Relaxed structures from a DFT study of the gas-phase oxidative addition Pt(acac)2 + SiH4 → PtH(SiH3)(acac)2; acac: acetylacetonate

They can include metastable forms and fragments. Learned potentials proposed many of the starting structures.

A free molecule (10 C, 18 H, 4 O, 1 Pt and 1 Si atoms, singlet), relaxed in ωB97X-D3(BJ):
34
pbc="F F F"
Pt 0.771 0.509 0.77
C -0.759 4.068 -0.978
H -1.739 4.355 -1.379
H 0.004 4.163 -1.765
H -0.478 4.753 -0.164
C -0.746 2.653 -0.456
O 0.397 2.32 0.03
C -1.905 1.879 -0.538
H -2.774 2.368 -0.976
C -2.08 0.533 -0.128
C -3.435 -0.11 -0.304
H -3.313 -1.056 -0.852
H -3.837 -0.357 0.691
H -4.147 0.537 -0.832
O -1.197 -0.205 0.388
C 1.601 -3.559 1.674
H 0.677 -3.736 2.246
H 1.835 -4.446 1.072
H 2.408 -3.384 2.402
C 1.422 -2.322 0.828
O 1.174 -1.28 1.544
C 1.542 -2.42 -0.556
H 1.766 -3.415 -0.942
C 1.425 -1.382 -1.524
C 1.644 -1.732 -2.98
H 2.543 -1.205 -3.335
H 1.767 -2.81 -3.147
H 0.793 -1.359 -3.569
O 1.164 -0.177 -1.286
H 2.199 0.985 1.094
Si 0.399 1.319 2.887
H 0.857 2.729 3.016
H 1.088 0.492 3.91
H -1.067 1.291 3.159
